Relaxed crystal structures

KBS3 (P21/c), relaxed in r2SCAN:
{"group": "P2_1/c", "cell": {"a": 6.892, "b": 11.599, "c": 5.828, "beta": 104.18}, "sites": [["K", "4e", 0.7538, 0.0817, 0.7048], ["B", "4e", 0.203, 0.2316, 0.7044], ["S", "4e", 0.0456, 0.195, 0.3966], ["S", "4e", 0.4351, 0.3246, 0.6851], ["S", "4e", 0.3088, 0.4067, 0.3655]]}

SrB6O4N4 (C2), relaxed in r2SCAN:
{"group": "C2", "cell": {"a": 6.665, "b": 4.322, "c": 11.125, "beta": 98.29}, "sites": [["Sr", "2b", 0.5, 0.35, 0.5], ["B", "4c", 0.2646, -0.0776, 0.0583], ["N", "4c", 0.2625, 0.2569, 0.0556], ["B", "4c", 0.2915, 0.4235, 0.1691], ["N", "4c", 0.291, 0.757, 0.1726], ["B", "4c", 0.3105, -0.0679, 0.2869], ["O", "4c", 0.3212, 0.2579, 0.2754], ["O", "4c", 0.3193, 0.8262, 0.3993]]}

PbB6O4N4 (C2), relaxed in r2SCAN:
{"group": "C2", "cell": {"a": 6.691, "b": 4.328, "c": 11.259, "beta": 98.06}, "sites": [["Pb", "2b", 0.5, 0.42, 0.5], ["B", "4c", 0.2634, -0.0438, 0.0576], ["N", "4c", 0.2616, 0.2906, 0.0548], ["B", "4c", 0.2873, 0.4571, 0.1669], ["N", "4c", 0.2883, 0.7906, 0.1706], ["B", "4c", 0.3075, -0.0331, 0.283], ["O", "4c", 0.3119, 0.2909, 0.2716], ["O", "4c", 0.3191, 0.8594, 0.3946]]}

SnB6O4N4 (C2), relaxed in r2SCAN:
{"group": "C2", "cell": {"a": 6.64, "b": 4.33, "c": 11.277, "beta": 98.77}, "sites": [["Sn", "2b", 0.5, 0.42, 0.5], ["B", "4c", 0.2641, -0.1164, 0.0576], ["N", "4c", 0.2624, 0.2179, 0.0548], ["B", "4c", 0.2879, 0.3842, 0.1669], ["N", "4c", 0.2909, 0.718, 0.1707], ["B", "4c", 0.3125, -0.1044, 0.2828], ["O", "4c", 0.3103, 0.2181, 0.2715], ["O", "4c", 0.3284, 0.7859, 0.3947]]}

SrB8O7N4 (C2), relaxed in r2SCAN:
{"group": "C2", "cell": {"a": 6.619, "b": 4.318, "c": 14.864, "beta": 96.63}, "sites": [["Sr", "2b", 0, 0.35, 0.5], ["O", "2a", 0, 0.3065, 0], ["B", "4c", 0.0201, 0.4397, 0.0837], ["O", "4c", 0.0201, 0.7556, 0.0915], ["N", "4c", 0.0415, 0.2566, 0.1665], ["B", "4c", 0.0414, 0.9206, 0.1703], ["B", "4c", 0.0625, 0.4221, 0.2519], ["N", "4c", 0.065, 0.7566, 0.2559], ["B", "4c", 0.0955, 0.9317, 0.3408], ["O", "4c", 0.0796, 0.2573, 0.3314], ["O", "4c", 0.1361, 0.8274, 0.4248]]}

SrB8O7N4 (P1), relaxed in r2SCAN:
{"group": "P1", "cell": {"a": 3.943, "b": 4.326, "c": 14.882, "alpha": 90.08, "beta": 96.06, "gamma": 122.72}, "sites": [["Sr", "1a", 0, 0.35, 0.5], ["O", "1a", -0.2698, 0.6929, -0.4246], ["B", "1a", -0.1858, 0.8407, -0.3408], ["O", "1a", -0.1542, 0.1819, -0.3322], ["B", "1a", -0.1173, 0.3661, -0.253], ["N", "1a", -0.122, 0.6972, -0.2556], ["B", "1a", -0.0727, 0.8874, -0.1703], ["N", "1a", -0.0727, 0.2218, -0.1684], ["B", "1a", -0.0258, 0.411, -0.0836], ["N", "1a", -0.0261, 0.7454, -0.0854], ["B", "1a", 0.0189, 0.933, -0.0004], ["N", "1a", 0.0196, 0.2684, 0.002], ["B", "1a", 0.0563, 0.4701, 0.0847], ["O", "1a", 0.0609, 0.788, 0.0782], ["O", "1a", 0.0818, 0.3468, 0.1678], ["B", "1a", 0.0908, 0.4747, 0.2524], ["O", "1a", 0.0778, 0.7795, 0.2651], ["B", "1a", 0.1592, 0, 0.3416], ["O", "1a", 0.11, 0.297, 0.3274], ["O", "1a", 0.2697, 0.9647, 0.4265]]}

CaB8O7N4 (P1), relaxed in r2SCAN:
{"group": "P1", "cell": {"a": 3.807, "b": 4.313, "c": 14.582, "alpha": 90.33, "beta": 95.18, "gamma": 123}, "sites": [["Ca", "1a", 0, 0.374, 0.5], ["O", "1a", -0.2934, 0.6798, -0.4311], ["B", "1a", -0.1917, 0.8391, -0.3468], ["O", "1a", -0.1516, 0.185, -0.3387], ["B", "1a", -0.1153, 0.3691, -0.2577], ["N", "1a", -0.1193, 0.7009, -0.26], ["B", "1a", -0.0708, 0.891, -0.1732], ["N", "1a", -0.0719, 0.2253, -0.1714], ["B", "1a", -0.0266, 0.4141, -0.0849], ["N", "1a", -0.0264, 0.7489, -0.0867], ["B", "1a", 0.0162, 0.9357, 0], ["N", "1a", 0.0166, 0.2713, 0.0024], ["B", "1a", 0.0528, 0.4731, 0.0869], ["O", "1a", 0.0554, 0.7907, 0.0802], ["O", "1a", 0.0803, 0.3514, 0.1716], ["B", "1a", 0.091, 0.4831, 0.2577], ["O", "1a", 0.0732, 0.7868, 0.2703], ["B", "1a", 0.1653, 0.0109, 0.3484], ["O", "1a", 0.1141, 0.3091, 0.3347], ["O", "1a", 0.2878, 0.9789, 0.4338]]}

Ba2B7O8N3 (C2), relaxed in r2SCAN:
{"group": "C2", "cell": {"a": 7.145, "b": 4.355, "c": 16.313, "beta": 91.83}, "sites": [["Ba", "4c", -0.1293, 0.35, 0.3068], ["B", "2a", 0, 0.9267, 0], ["N", "2a", 0, 0.2617, 0], ["B", "4c", 0.0017, 0.4286, 0.0762], ["N", "4c", 0.0034, 0.7615, 0.0776], ["B", "4c", 0.011, 0.9377, 0.1547], ["O", "4c", 0.0012, 0.262, 0.1476], ["O", "4c", 0.026, 0.8302, 0.2308], ["O", "4c", -0.2825, 0.8347, 0.3812], ["B", "4c", -0.2617, 0.9292, 0.4584], ["O", "4c", -0.246, 0.2476, 0.4715]]}

SnB6O4N4 (P1), relaxed in r2SCAN:
{"group": "P1", "cell": {"a": 3.607, "b": 4.335, "c": 11.496, "alpha": 78.96, "beta": 85.18, "gamma": 111.88}, "sites": [["Sn", "1a", 0.096, 0.221, 0.492], ["B", "1a", -0.0181, 0.8685, 0.0487], ["N", "1a", -0.0174, 0.2041, 0.0462], ["B", "1a", -0.0969, 0.2885, 0.1586], ["N", "1a", -0.0959, 0.6212, 0.1621], ["B", "1a", -0.187, 0.7156, 0.2735], ["O", "1a", -0.1772, 0.0442, 0.2632], ["O", "1a", -0.2838, 0.511, 0.3854], ["B", "1a", 0.0552, 0.4497, -0.0664], ["N", "1a", 0.055, 0.7824, -0.0638], ["B", "1a", 0.1247, 0.0279, -0.1762], ["N", "1a", 0.1219, 0.362, -0.1795], ["B", "1a", 0.1821, 0.6148, -0.292], ["O", "1a", 0.1894, 0.9348, -0.2811], ["O", "1a", 0.2366, 0.5817, -0.4038]]}

EuB8O7N4 (P1), relaxed in r2SCAN:
{"group": "P1", "cell": {"a": 3.923, "b": 4.327, "c": 14.86, "alpha": 90.08, "beta": 96.04, "gamma": 122.89}, "sites": [["Eu", "1a", 0, 0.35, 0.5], ["O", "1a", -0.27, 0.6878, -0.4253], ["B", "1a", -0.1867, 0.8357, -0.3411], ["O", "1a", -0.1571, 0.1757, -0.3329], ["B", "1a", -0.1184, 0.3611, -0.2534], ["N", "1a", -0.1227, 0.6921, -0.2561], ["B", "1a", -0.073, 0.8828, -0.1706], ["N", "1a", -0.0729, 0.2169, -0.1688], ["B", "1a", -0.0255, 0.4066, -0.0838], ["N", "1a", -0.0259, 0.7406, -0.0857], ["B", "1a", 0.0196, 0.9286, -0.0006], ["N", "1a", 0.0202, 0.2638, 0.0018], ["B", "1a", 0.0565, 0.4654, 0.0846], ["O", "1a", 0.0622, 0.7837, 0.0782], ["O", "1a", 0.0806, 0.3416, 0.1679], ["B", "1a", 0.087, 0.4684, 0.2524], ["O", "1a", 0.0714, 0.7719, 0.2652], ["B", "1a", 0.1552, 0.9936, 0.3416], ["O", "1a", 0.106, 0.2904, 0.3276], ["O", "1a", 0.2692, 0.9596, 0.4266]]}
